Relaxed surfaces of HfPt5Si (P4/mmm)

Miller indices refer to the conventional cell with roughly a = 4.0 Å, c = 7.0 Å. A slab's termination, or an adsorbate's site, needn't be the most stable one. Unless it was free, the lattice is the bulk crystal's, which may come from another functional.

A (001) slab (4 Hf, 20 Pt and 4 Si atoms), relaxed in r2SCAN:
28
Lattice="5.6175 0 0 0 5.6175 0 0 0 29.1324" pbc="T T F"
Si 0 0 7.815
Pt 1.429 1.429 9.025
Pt 4.188 1.429 9.025
Pt 1.429 4.188 9.025
Pt 4.188 4.188 9.025
Hf 0 0 10.922
Pt 2.809 0 11.044
Pt 0 2.809 11.044
Hf 2.809 2.809 11.08
Pt 1.393 1.393 13.092
Pt 4.224 1.393 13.092
Pt 1.393 4.224 13.092
Pt 4.224 4.224 13.092
Si 2.809 2.809 14.528
Si 0 0 14.604
Pt 1.416 1.416 16.041
Pt 4.202 1.416 16.041
Pt 1.416 4.202 16.041
Pt 4.202 4.202 16.041
Hf 0 0 18.052
Pt 2.809 0 18.088
Pt 0 2.809 18.088
Hf 2.809 2.809 18.21
Pt 1.38 1.38 20.108
Pt 4.238 1.38 20.108
Pt 1.38 4.238 20.108
Pt 4.238 4.238 20.108
Si 2.809 2.809 21.318

A (001) slab (2 Hf, 10 Pt and 2 Si atoms), relaxed in r2SCAN with the first 7 atoms held:
14
Lattice="3.9722 0 0 0 3.9722 0 0 0 27.6535" pbc="T T F"
Hf 0 0 11.033
Pt 1.986 1.986 11.033
Pt 1.986 0 13.087
Pt 0 1.986 13.087
Si 0 0 14.566
Pt 1.986 0 16.045
Pt 0 1.986 16.045
Si 0 0 7.625
Pt 1.986 0 8.943
Pt 0 1.986 8.943
Pt 1.986 1.986 18.086
Hf 0 0 18.216
Pt 1.986 0 20.04
Pt 0 1.986 20.04

A (112) slab (5 Hf, 25 Pt and 5 Si atoms), relaxed in r2SCAN:
35
Lattice="5.6175 0 0 0 9.0271 0 0 0 24.1525" pbc="T T F"
Pt 1.438 3.155 7.58
Pt 4.18 3.155 7.58
Pt 2.809 5.556 7.593
Si 2.809 1.061 7.701
Hf 0 5.588 7.745
Pt 1.466 7.983 7.956
Pt 4.152 7.983 7.956
Pt 1.392 1.315 9.677
Pt 4.225 1.315 9.677
Hf 2.809 3.846 9.787
Si 0 8.314 9.806
Pt 0 3.794 9.88
Pt 1.382 6.242 10.154
Pt 4.235 6.242 10.154
Pt 1.401 8.609 11.849
Pt 4.217 8.609 11.849
Hf 0 2.035 12.076
Pt 2.809 2.035 12.076
Si 2.809 6.549 12.076
Pt 1.401 4.489 12.303
Pt 4.217 4.489 12.303
Pt 1.382 6.856 13.998
Pt 4.235 6.856 13.998
Pt 0 0.277 14.272
Si 0 4.784 14.347
Hf 2.809 0.225 14.366
Pt 1.392 2.756 14.475
Pt 4.225 2.756 14.475
Pt 1.466 5.115 16.196
Pt 4.152 5.115 16.196
Hf 0 7.51 16.408
Si 2.809 3.01 16.452
Pt 1.438 0.916 16.573
Pt 4.18 0.916 16.573
Pt 2.809 7.542 16.56

A (113) slab (12 Hf, 60 Pt and 12 Si atoms), relaxed in r2SCAN:
84
Lattice="11.2351 0 0 2.8088 10.997 0 0 0 25.8288" pbc="T T F"
Si 11.239 2.588 7.636
Pt 1.412 4.458 7.816
Pt 9.826 4.455 7.816
Pt 4.224 4.542 7.861
Pt 7.005 4.537 7.86
Pt 5.617 6.808 8.312
Pt 11.236 6.756 8.349
Hf 8.389 6.749 8.496
Hf 2.845 6.758 8.508
Pt 9.879 9.037 9.168
Pt 12.579 9.039 9.185
Pt 4.274 9.054 9.186
Pt 6.972 9.052 9.171
Si 2.854 0.09 9.327
Si 8.382 0.074 9.321
Pt 1.432 2.066 9.432
Pt 9.802 2.059 9.426
Pt 4.185 2.173 9.612
Pt 7.047 2.17 9.604
Hf 5.616 4.625 10.115
Hf 11.236 4.616 10.121
Pt 2.785 4.525 10.212
Pt 8.45 4.526 10.205
Pt 4.179 6.887 11.008
Pt 7.056 6.89 11
Pt 9.812 6.877 10.97
Pt 12.657 6.874 10.978
Si 2.814 8.986 11.052
Si 8.421 8.972 11.054
Pt 1.399 0.04 11.321
Pt 4.236 0.019 11.334
Pt 6.991 0.015 11.325
Pt 9.843 0.035 11.315
Hf 2.819 2.382 11.99
Pt 5.617 2.393 12.026
Hf 8.416 2.384 11.964
Pt 11.236 2.399 11.961
Pt 1.406 4.718 12.724
Pt 4.204 4.736 12.748
Pt 7.03 4.742 12.741
Pt 9.831 4.725 12.716
Si 5.621 6.812 12.921
Si 11.232 6.81 12.908
Pt 4.211 8.903 13.104
Pt 7.022 8.896 13.113
Pt 9.823 8.879 13.088
Pt 12.649 8.885 13.081
Pt 8.427 0.231 13.802
Hf 11.225 0.242 13.839
Pt 2.808 0.226 13.867
Hf 5.627 0.24 13.864
Pt 1.41 2.584 14.508
Pt 4.2 2.59 14.514
Pt 7.052 2.61 14.504
Pt 9.808 2.605 14.494
Si 2.803 4.636 14.776
Si 8.432 4.649 14.775
Pt 9.797 6.732 14.829
Pt 12.674 6.734 14.821
Pt 4.195 6.747 14.851
Pt 7.04 6.744 14.859
Pt 2.833 9.097 15.617
Pt 8.403 9.095 15.623
Hf 5.616 9.006 15.708
Hf 11.237 8.996 15.714
Pt 6.997 0.455 16.225
Pt 9.858 0.451 16.217
Pt 1.377 0.558 16.396
Pt 4.242 0.565 16.403
Si 11.19 2.535 16.502
Si 5.662 2.55 16.508
Pt 1.344 4.567 16.642
Pt 4.274 4.582 16.644
Pt 6.973 4.584 16.661
Pt 9.881 4.569 16.658
Hf 2.773 6.864 17.321
Hf 8.463 6.872 17.333
Pt 11.236 6.814 17.517
Pt 5.617 6.866 17.48
Pt 9.848 9.084 17.969
Pt 12.628 9.079 17.967
Pt 4.206 9.163 18.012
Pt 7.026 9.166 18.013
Si 2.805 0.037 18.193

A (111) slab (8 Hf, 40 Pt and 8 Si atoms), relaxed in r2SCAN:
56
Lattice="5.6175 0 0 0 15.208 0 0 0 25.4405" pbc="T T F"
Si 0 3.094 7.714
Pt 1.387 1.328 8.367
Pt 4.23 1.328 8.367
Pt 1.454 8.992 8.535
Pt 4.164 8.992 8.535
Pt 0 14.153 8.715
Pt 2.809 6.633 8.822
Hf 0 6.738 8.909
Hf 2.809 14.155 8.859
Pt 1.426 4.289 9.141
Pt 4.192 4.289 9.141
Pt 1.399 11.848 9.298
Pt 4.218 11.848 9.298
Si 2.809 2.348 9.976
Si 0 9.956 10.102
Pt 1.446 0.349 10.955
Pt 4.172 0.349 10.955
Pt 1.369 7.956 11.092
Pt 4.249 7.956 11.092
Hf 2.809 5.58 11.349
Hf 0 13.148 11.264
Pt 0 5.53 11.401
Pt 2.809 13.119 11.411
Pt 1.404 3.144 11.814
Pt 4.213 3.144 11.814
Pt 1.412 10.731 11.933
Pt 4.206 10.731 11.933
Si 0 1.198 12.651
Si 2.809 8.822 12.789
Pt 1.397 14.497 13.507
Pt 4.22 14.497 13.507
Pt 1.404 6.876 13.626
Pt 4.213 6.876 13.626
Pt 2.809 4.49 14.04
Pt 0 12.109 14.03
Hf 0 4.44 14.091
Hf 2.809 12.08 14.176
Pt 1.44 2.064 14.349
Pt 4.178 2.064 14.349
Pt 1.363 9.672 14.485
Pt 4.255 9.672 14.485
Si 2.809 0.065 15.338
Si 0 7.672 15.464
Pt 1.409 13.381 16.143
Pt 4.208 13.381 16.143
Pt 1.383 5.732 16.3
Pt 4.235 5.732 16.3
Hf 2.809 3.282 16.531
Pt 0 3.388 16.618
Hf 0 11.073 16.581
Pt 2.809 11.076 16.726
Pt 1.355 1.028 16.906
Pt 4.262 1.028 16.906
Pt 1.422 8.692 17.074
Pt 4.196 8.692 17.074
Si 2.809 6.926 17.727
